Relaxed structures: Pnnm CrB4(101) on I4/mcm Cr5B3(001)

1 cell of CrB4(101) on 1 of Cr5B3(001), with [10-1] along [100]; the film is strained by −0.9% and −1.7% in the plane and +0.7% along its normal. The learned potential PET-MAD placed the film on the substrate, for up to three pairs of terminations. DFT then relaxed up to 6 Å on each side of the interface, with the rest of the substrate held and the rest of the film rigid, and the same atoms of each slab alone.

The interface (58 B and 40 Cr atoms), relaxed in r2SCAN+rVV10:
98
Lattice="5.4044 0 0 0 5.4044 0 0 0 40.32" pbc="T T F"
B 0.003 0.001 7.38
B 2.703 2.704 7.379
Cr 1.73 0.974 7.981
Cr 4.429 1.729 7.981
Cr 0.973 3.678 7.983
Cr 3.675 4.433 7.981
B 3.327 0.625 9.396
B 0.624 2.077 9.394
B 4.779 3.327 9.394
B 2.077 4.78 9.395
Cr 0 0.001 9.539
Cr 2.701 2.703 9.538
Cr 1.777 0.927 10.89
Cr 4.479 1.778 10.889
Cr 0.924 3.628 10.889
Cr 3.628 4.48 10.889
B 0 0 11.91
B 2.702 2.702 11.91
Cr 3.629 0.926 12.93
Cr 0.926 1.776 12.93
Cr 4.478 3.629 12.93
Cr 1.776 4.478 12.93
Cr 0 0 14.369
B 2.064 0.638 14.369
B 4.766 2.064 14.369
Cr 2.702 2.702 14.369
B 0.638 3.34 14.369
B 3.34 4.766 14.369
Cr 3.629 0.926 15.808
Cr 0.926 1.776 15.808
Cr 4.478 3.629 15.808
Cr 1.776 4.478 15.808
B 5.401 0.003 16.831
B 2.699 2.7 16.831
Cr 1.78 0.919 17.86
Cr 4.483 1.786 17.859
Cr 0.921 3.623 17.851
Cr 3.623 4.486 17.851
Cr 5.398 0.008 19.244
Cr 2.696 2.698 19.244
B 3.327 0.621 19.308
B 0.625 2.084 19.307
B 4.765 3.335 19.328
B 2.063 4.775 19.328
Cr 1.735 0.985 20.727
Cr 4.437 1.721 20.725
Cr 0.944 3.644 20.704
Cr 3.646 4.466 20.705
B 3.235 0.913 22.233
B 0.533 1.804 22.231
B 0.111 3.379 22.559
B 2.812 4.742 22.558
Cr 2.322 2.721 22.784
Cr 5.024 5.4 22.784
B 1.664 0.698 23.154
B 4.366 2.019 23.154
B 4.048 3.713 23.383
B 1.345 4.408 23.384
B 4.623 1.002 24.654
B 1.921 1.715 24.654
B 1.624 3.391 24.855
B 4.326 4.73 24.855
Cr 0.988 0.006 25.242
Cr 3.69 2.711 25.243
B 3.068 0.703 25.618
B 0.365 2.014 25.62
B 0.084 3.697 25.801
B 2.786 4.425 25.801
B 0.656 0.994 27.108
B 3.351 1.72 27.105
B 3.082 3.41 27.279
B 0.383 4.71 27.279
Cr 2.445 0.009 27.673
Cr 5.146 2.711 27.673
B 4.51 0.713 28.068
B 1.803 2.012 28.071
B 1.541 3.701 28.241
B 4.235 4.431 28.24
B 2.082 0.993 29.541
B 4.783 1.733 29.538
B 4.51 3.415 29.706
B 1.81 4.715 29.705
Cr 3.884 0.012 30.083
Cr 1.181 2.715 30.083
B 0.545 0.706 30.492
B 3.248 2.021 30.494
B 2.955 3.699 30.674
B 0.253 4.431 30.675
B 3.49 0.983 32.065
B 0.786 1.745 32.06
B 0.517 3.427 32.248
B 3.218 4.707 32.242
Cr 5.284 0.009 32.435
Cr 2.58 2.719 32.436
B 1.905 0.68 32.759
B 4.607 2.05 32.76
B 4.343 3.659 32.941
B 1.644 4.475 32.946

The strained slab of Pnnm CrB4(101) alone (40 B and 10 Cr atoms), relaxed in r2SCAN+rVV10:
50
Lattice="5.4044 0 0 0 5.4044 0 0 0 24" pbc="T T F"
B 3.201 0.966 6.653
B 0.499 1.77 6.653
B 0.237 3.364 6.871
B 2.94 4.776 6.871
Cr 4.947 0.024 7.207
Cr 2.245 2.713 7.207
B 1.613 0.716 7.409
B 4.316 2.02 7.41
B 4.055 3.688 7.586
B 1.353 4.453 7.585
B 4.612 1.001 8.995
B 1.91 1.735 8.994
B 1.638 3.423 9.175
B 4.341 4.718 9.175
Cr 0.995 0.02 9.588
Cr 3.697 2.716 9.588
B 3.058 0.72 9.947
B 0.356 2.016 9.949
B 0.095 3.7 10.108
B 2.797 4.441 10.108
B 0.647 1.004 11.435
B 3.342 1.73 11.433
B 3.073 3.42 11.607
B 0.374 4.72 11.606
Cr 2.436 0.018 12
Cr 5.137 2.72 12.001
B 4.501 0.723 12.396
B 1.794 2.022 12.398
B 1.532 3.71 12.569
B 4.226 4.44 12.568
B 2.072 1.002 13.868
B 4.774 1.742 13.866
B 4.501 3.424 14.034
B 1.8 4.724 14.032
Cr 3.875 0.021 14.41
Cr 1.172 2.725 14.41
B 0.536 0.715 14.819
B 3.239 2.03 14.822
B 2.946 3.708 15.001
B 0.244 4.441 15.002
B 3.481 0.992 16.393
B 0.777 1.754 16.387
B 0.509 3.437 16.576
B 3.209 4.716 16.569
Cr 5.274 0.019 16.763
Cr 2.571 2.728 16.763
B 1.896 0.689 17.087
B 4.598 2.06 17.087
B 4.334 3.668 17.269
B 1.635 4.484 17.273

The interface (58 B and 40 Cr atoms), relaxed in r2SCAN+rVV10:
98
Lattice="5.4044 0 0 0 5.4044 0 0 0 40.32" pbc="T T F"
B 2.702 2.704 7.262
Cr 1.785 0.976 7.975
Cr 4.425 1.786 7.976
Cr 0.975 3.618 7.976
Cr 3.619 4.428 7.975
Cr 0.001 0.001 9.291
B 3.332 0.624 9.344
B 0.626 2.072 9.342
B 4.779 3.333 9.341
B 2.072 4.778 9.343
Cr 2.702 2.703 9.424
Cr 1.77 0.922 10.813
Cr 4.483 1.77 10.812
Cr 0.921 3.636 10.813
Cr 3.636 4.483 10.813
B 0.001 0.001 11.838
B 2.703 2.702 11.823
Cr 3.629 0.926 12.843
Cr 0.926 1.776 12.843
Cr 4.478 3.629 12.843
Cr 1.776 4.478 12.843
Cr 0 0 14.282
B 2.064 0.638 14.282
B 4.766 2.064 14.282
Cr 2.702 2.702 14.282
B 0.638 3.34 14.282
B 3.34 4.766 14.282
Cr 3.629 0.926 15.722
Cr 0.926 1.776 15.722
Cr 4.478 3.629 15.722
Cr 1.776 4.478 15.722
B 5.4 0.001 16.74
B 2.702 2.701 16.741
Cr 1.787 0.911 17.778
Cr 4.486 1.786 17.761
Cr 0.913 3.632 17.761
Cr 3.618 4.482 17.791
Cr 5.403 0.003 19.147
Cr 2.698 2.691 19.104
B 0.63 2.081 19.203
B 3.325 0.602 19.254
B 4.763 3.35 19.253
B 2.073 4.786 19.278
Cr 4.474 1.706 20.595
Cr 0.952 3.639 20.622
Cr 1.689 0.95 20.708
Cr 3.658 4.506 20.81
B 2.733 2.702 21.147
B 0.416 2.314 22.271
B 3.156 1.569 22.368
B 0.089 3.957 22.586
B 2.765 5.338 22.593
Cr 4.917 0.593 22.898
Cr 2.215 3.326 22.996
B 1.551 1.287 23.271
B 4.293 2.596 23.363
B 3.992 4.28 23.437
B 1.261 4.995 23.497
B 4.541 1.571 24.801
B 1.846 2.298 24.797
B 1.546 3.982 24.999
B 4.262 5.297 24.96
Cr 0.922 0.591 25.359
Cr 3.62 3.293 25.376
B 2.992 1.291 25.753
B 0.292 2.598 25.757
B 0.013 4.281 25.925
B 2.723 5.011 25.926
B 0.582 1.577 27.238
B 3.277 2.304 27.235
B 3.008 3.994 27.409
B 0.309 5.294 27.409
Cr 2.371 0.592 27.802
Cr 5.072 3.294 27.803
B 4.436 1.297 28.198
B 1.729 2.596 28.201
B 1.468 4.284 28.371
B 4.161 5.014 28.37
B 2.008 1.576 29.671
B 4.709 2.316 29.668
B 4.436 3.998 29.836
B 1.736 5.298 29.835
Cr 3.81 0.595 30.213
Cr 1.107 3.298 30.213
B 0.471 1.289 30.622
B 3.174 2.604 30.624
B 2.881 4.282 30.804
B 0.179 5.015 30.805
B 3.416 1.566 32.195
B 0.712 2.328 32.19
B 0.444 4.01 32.378
B 3.144 5.29 32.372
Cr 5.21 0.593 32.565
Cr 2.506 3.302 32.566
B 1.831 1.263 32.889
B 4.533 2.633 32.889
B 4.269 4.242 33.071
B 1.57 5.058 33.076

The interface (58 B and 40 Cr atoms), relaxed in r2SCAN+rVV10:
98
Lattice="5.4044 0 0 0 5.4044 0 0 0 38.4" pbc="T T F"
Cr 3.63 0.932 6.61
Cr 0.933 1.769 6.609
Cr 4.473 3.633 6.609
Cr 1.768 4.48 6.608
Cr 0.002 0.001 7.884
Cr 2.704 2.705 7.884
B 2.075 0.63 7.966
B 4.777 2.074 7.962
B 0.629 3.33 7.962
B 3.332 4.778 7.963
Cr 3.632 0.93 9.429
Cr 0.93 1.774 9.428
Cr 4.476 3.632 9.428
Cr 1.774 4.475 9.428
B 0.002 0 10.442
B 2.703 2.703 10.443
Cr 1.776 0.926 11.453
Cr 4.478 1.776 11.453
Cr 0.926 3.629 11.453
Cr 3.629 4.478 11.453
Cr 0 0 12.892
B 3.34 0.638 12.892
B 0.638 2.064 12.892
Cr 2.702 2.702 12.892
B 4.766 3.34 12.892
B 2.064 4.766 12.892
Cr 1.776 0.926 14.332
Cr 4.478 1.776 14.332
Cr 0.926 3.629 14.332
Cr 3.629 4.478 14.332
B 2.706 2.703 15.349
B 0.003 5.404 15.349
Cr 3.627 0.912 16.38
Cr 0.925 1.79 16.38
Cr 4.496 3.604 16.371
Cr 1.794 4.502 16.371
Cr 0.01 0.005 17.742
Cr 2.712 2.697 17.742
B 0.64 3.317 17.849
B 3.342 4.789 17.85
B 2.085 0.643 17.862
B 4.788 2.059 17.861
Cr 4.458 3.672 19.194
Cr 1.755 4.433 19.194
Cr 3.689 1.019 19.34
Cr 0.986 1.683 19.343
B 2.738 2.806 19.925
B 0.036 5.299 19.925
B 4.983 0.985 21.141
B 2.281 1.716 21.14
B 1.957 3.446 21.311
B 4.659 4.66 21.311
Cr 1.355 0.004 21.69
Cr 4.058 2.697 21.69
B 3.421 0.683 22.038
B 0.719 2.018 22.038
B 0.442 3.689 22.251
B 3.144 4.417 22.251
B 0.993 0.99 23.551
B 3.695 1.711 23.551
B 3.421 3.398 23.728
B 0.719 4.707 23.729
Cr 0.081 2.702 24.12
Cr 2.784 5.403 24.119
B 4.851 0.701 24.507
B 2.149 1.999 24.509
B 1.883 3.684 24.683
B 4.586 4.421 24.682
B 2.445 0.986 25.993
B 5.14 1.712 25.991
B 4.871 3.402 26.164
B 2.172 4.702 26.164
Cr 4.234 0 26.558
Cr 1.53 2.703 26.558
B 0.894 0.705 26.953
B 3.592 2.004 26.956
B 3.33 3.693 27.126
B 0.62 4.422 27.125
B 3.87 0.984 28.426
B 1.168 1.724 28.424
B 0.894 3.407 28.591
B 3.598 4.707 28.59
Cr 0.268 0.003 28.968
Cr 2.97 2.707 28.968
B 2.334 0.697 29.377
B 5.037 2.012 29.379
B 4.744 3.691 29.559
B 2.042 4.423 29.56
B 2.575 1.737 30.945
B 5.278 0.975 30.95
B 2.307 3.419 31.133
B 5.007 4.699 31.127
Cr 1.668 0.001 31.32
Cr 4.369 2.711 31.321
B 3.694 0.671 31.644
B 0.991 2.042 31.645
B 0.727 3.65 31.826
B 3.433 4.467 31.831
